Relaxed surfaces of Sr13Ir2 (P-1)

Miller indices refer to the conventional cell with roughly a = 7.4 Å, b = 9.5 Å, c = 11.3 Å, alpha = 65.1°, beta = 83.8°, gamma = 82.7°. A slab's termination, or an adsorbate's site, needn't be the most stable one. Unless it was free, the lattice is the bulk crystal's, which may come from another functional.

A (010) slab (4 Ir and 26 Sr atoms, net moment 0.4 μB), relaxed in r2SCAN with the first 14 atoms held:
30
Lattice="7.4765 0 0 -1.3127 11.2942 0 0 0 31.9703" pbc="T T F"
Ir 1.14 9.89 11.948
Sr -0.149 3.333 12.217
Sr 3.616 1.083 12.937
Sr 6.238 10.442 13.533
Sr 2.33 8.465 14.21
Sr 6.115 6.392 15.032
Sr 2.41 4.31 15.574
Sr 6.195 2.237 16.396
Sr 2.286 0.26 17.074
Sr 4.909 9.619 17.669
Sr 1.197 7.369 18.389
Ir -0.092 0.812 18.658
Sr 4.749 5.436 19.051
Sr 1.136 3.37 19.651
Sr 5.057 6.316 7.809
Sr 1.118 4.3 8.434
Sr 5.016 2.334 8.984
Sr -0.041 11.276 9.695
Ir 6.185 4.805 9.924
Sr 3.518 9.412 10.395
Sr -0.059 7.317 11.011
Sr 3.808 5.283 11.577
Sr 4.989 1.283 20.256
Ir 2.37 5.913 20.67
Sr -0.227 10.642 20.872
Sr 3.586 8.392 21.547
Sr 0.066 6.507 22.302
Sr 3.568 4.412 22.852
Sr -0.13 2.321 23.646
Sr 3.605 0.203 24.125

A (010) slab (8 Ir and 52 Sr atoms, net moment 1.7 μB), relaxed in r2SCAN with the first 30 atoms held:
60
Lattice="11.3703 0 0 1.7263 14.853 0 0 0 32.7923" pbc="T T F"
Sr 8.156 6.668 12.319
Sr 9.02 14.094 12.319
Sr 5.658 3.069 12.919
Sr 6.521 10.495 12.919
Ir 10.555 5.153 13.312
Ir 11.418 12.579 13.312
Sr 4.191 7.189 13.581
Sr 5.055 14.616 13.581
Sr 1.522 3.71 14.301
Sr 2.385 11.136 14.301
Sr 10.515 0.025 14.897
Sr 11.378 7.451 14.897
Sr 9.002 4.135 15.574
Sr 9.866 11.562 15.574
Sr 6.506 0.615 16.396
Sr 7.369 8.041 16.396
Sr 4.867 4.535 16.938
Sr 5.73 11.962 16.938
Sr 2.37 1.015 17.76
Sr 3.233 8.442 17.76
Sr 0.858 5.126 18.438
Sr 1.721 12.552 18.438
Sr 9.851 1.44 19.034
Sr 10.714 8.867 19.034
Sr 8.044 5.387 19.753
Sr 8.907 12.814 19.753
Ir 1.68 7.424 20.022
Ir 2.544 14.85 20.022
Sr 5.715 2.081 20.416
Sr 6.578 9.508 20.416
Sr 11.555 8.748 7.818
Sr 9.916 12.671 8.321
Sr 9.126 5.242 8.362
Sr 7.417 9.174 9.117
Sr 6.505 1.762 9.152
Sr 4.956 5.938 9.676
Sr 5.89 13.307 9.722
Sr 2.556 2.229 10.348
Sr 3.449 9.678 10.407
Sr 0.784 6.19 11.127
Sr 1.631 13.596 11.107
Ir 4.873 0.757 11.293
Ir 5.77 8.183 11.298
Sr 9.812 2.827 11.748
Sr 10.666 10.265 11.71
Sr 4.111 5.933 20.949
Sr 4.932 13.344 21.013
Sr 1.55 2.318 21.566
Sr 2.432 9.729 21.591
Ir 6.476 4.406 22.04
Ir 7.326 11.828 22.047
Sr 12.307 13.827 22.209
Sr 11.556 6.389 22.282
Sr 8.797 2.956 23.016
Sr 9.643 10.381 22.973
Sr 7.256 6.718 23.547
Sr 8.049 14.157 23.6
Sr 4.783 3.472 24.159
Sr 5.699 10.88 24.191
Sr 4.016 14.837 24.96

A (111) slab (4 Ir and 26 Sr atoms, net moment 0.5 μB), relaxed in r2SCAN:
30
Lattice="11.375 0 0 4.1428 10.6418 0 0 0 26.8708" pbc="T T F"
Sr 14.659 8.466 7.816
Sr 5.848 1.32 8.239
Sr 12.339 5.168 8.566
Sr 7.65 8.643 8.997
Sr 9.909 1.623 9.623
Sr 4.885 5.276 9.937
Ir 13.916 6.985 10.116
Sr 11.531 8.787 10.461
Ir 9.113 10.561 10.551
Sr 2.617 1.618 10.771
Sr 8.953 5.278 11.391
Sr 4.147 8.826 11.755
Sr 6.484 1.835 12.196
Sr 13.111 5.525 12.551
Sr 8.275 9.17 13.039
Sr 10.622 2.038 13.832
Sr 5.786 5.683 14.32
Sr 12.413 9.373 14.675
Sr 3.375 2.382 15.115
Sr 9.944 5.93 15.479
Sr 4.905 9.589 16.1
Ir 9.785 0.647 16.32
Sr 7.366 2.421 16.41
Ir 4.981 4.222 16.754
Sr 2.638 5.931 16.934
Sr 8.989 9.585 17.248
Sr 11.247 2.564 17.874
Sr 6.558 6.04 18.305
Sr 13.049 9.887 18.632
Sr 4.238 2.742 19.055

A (100) slab (4 Ir and 26 Sr atoms, net moment 0.1 μB), relaxed in r2SCAN:
30
Lattice="9.6344 0 0 4.8116 10.302 0 0 0 30.5286" pbc="T T F"
Sr 1.94 1.734 7.841
Sr 10.766 5.698 8.776
Sr 7.849 2.807 9.317
Sr 9.789 9.84 9.94
Ir 10.62 3.155 10.093
Sr 6.575 6.961 10.411
Sr 3.761 3.53 10.998
Sr 0.908 0.536 11.597
Sr 12.62 7.73 12.272
Sr 9.666 4.56 12.497
Ir 5.787 8.163 12.93
Sr 6.694 1.498 13.326
Sr 8.545 8.598 13.784
Sr 5.804 5.576 14.277
Sr 2.793 2.425 15.101
Sr 4.869 9.403 15.428
Sr 11.492 6.253 16.252
Sr 8.751 3.231 16.745
Sr 5.791 0.029 17.202
Ir 1.876 3.665 17.599
Sr 7.631 7.268 18.032
Sr 4.676 4.099 18.257
Sr 1.942 0.99 18.932
Sr 3.901 8.298 19.531
Sr 10.721 4.867 20.117
Ir 6.676 8.673 20.436
Sr 7.507 1.988 20.588
Sr 9.448 9.021 21.211
Sr 6.53 6.131 21.753
Sr 5.722 10.094 22.688

A (01-1) slab (8 Ir and 52 Sr atoms, net moment 0.2 μB), relaxed in r2SCAN:
60
Lattice="14.953 0 0 -2.5371 17.5608 0 0 0 26.5859" pbc="T T F"
Sr -2.404 17.363 7.893
Sr 3.692 1.804 8.323
Sr 11.012 1.852 8.263
Sr 0.074 3.914 8.574
Sr 7.573 3.974 8.682
Sr 3.783 6.268 9.202
Sr 11.292 6.279 9.158
Sr -0.107 8.358 9.569
Sr 7.329 8.36 9.577
Ir 1.25 1.595 9.806
Ir 8.754 1.731 9.964
Sr 3.697 10.4 10.003
Sr 11.211 10.393 9.969
Sr -0.135 12.769 10.038
Sr 7.351 12.606 10.267
Sr 3.594 14.813 10.61
Sr 11.032 14.694 10.808
Ir 12.456 8.037 11.142
Ir 4.942 8.045 11.165
Sr -0.163 16.854 11.237
Sr 7.306 16.882 11.155
Sr 13.76 1.347 11.443
Sr 6.361 1.409 11.552
Sr 2.4 3.323 11.919
Sr 9.935 3.371 11.957
Sr 6.174 5.707 12.435
Sr 13.682 5.688 12.43
Sr 10.087 7.693 12.807
Sr 2.615 7.634 12.898
Sr -1.291 9.852 13.24
Sr 6.142 9.772 13.345
Sr 2.236 11.991 13.688
Sr 9.717 11.931 13.779
Sr -1.323 13.918 14.151
Sr 6.122 13.936 14.156
Sr 9.869 16.254 14.629
Sr 2.451 16.302 14.667
Sr 1.028 0.655 15.034
Sr 8.581 0.717 15.142
Sr 5.014 2.77 15.349
Sr 12.498 2.742 15.43
Ir -0.091 11.579 15.421
Ir 7.348 11.587 15.444
Sr 8.772 4.931 15.778
Sr 1.257 4.811 15.976
Sr 12.453 7.018 16.318
Sr 4.986 6.856 16.548
Ir 13.587 0.333 16.622
Sr 1.154 9.225 16.582
Sr 8.593 9.231 16.617
Ir 6.138 0.468 16.779
Sr 4.958 11.267 17.017
Sr 12.475 11.264 17.009
Sr 8.512 13.346 17.427
Sr 1.068 13.356 17.384
Sr 12.231 15.651 17.904
Sr 4.777 15.71 18.012
Sr 11.329 0.211 18.323
Sr 3.696 0.26 18.263
Sr 7.255 2.261 18.693

A (011) slab (4 Ir and 26 Sr atoms, net moment 0.8 μB), relaxed in r2SCAN:
30
Lattice="7.4765 0 0 -0.0883 11.3746 0 0 0 31.7761" pbc="T T F"
Sr 2.376 9.801 7.772
Sr 3.562 5.624 8.308
Sr 4.982 1.508 8.983
Sr 5.981 8.956 9.618
Ir 3.651 10.581 10.188
Sr 7.41 4.949 10.416
Sr 1.4 0.813 10.854
Sr 2.408 8.187 11.581
Sr 3.591 4.224 12.282
Sr 4.968 0.031 12.772
Ir 1.192 5.774 12.895
Sr 6.288 7.312 13.573
Sr 0.051 3.408 14.162
Sr 1.178 10.687 14.926
Sr 2.38 6.566 15.453
Sr 3.83 2.532 16.323
Sr 4.944 9.785 16.85
Sr 6.16 5.689 17.615
Sr 7.399 1.785 18.203
Ir 5.018 3.323 18.881
Sr 1.242 9.066 19.004
Sr 2.619 4.874 19.495
Sr 3.803 0.91 20.196
Sr 4.81 8.284 20.922
Sr 6.277 4.148 21.36
Ir 2.471 9.891 21.589
Sr 0.229 0.141 22.158
Sr 1.228 7.589 22.793
Sr 2.648 3.473 23.468
Sr 3.746 10.671 24.004
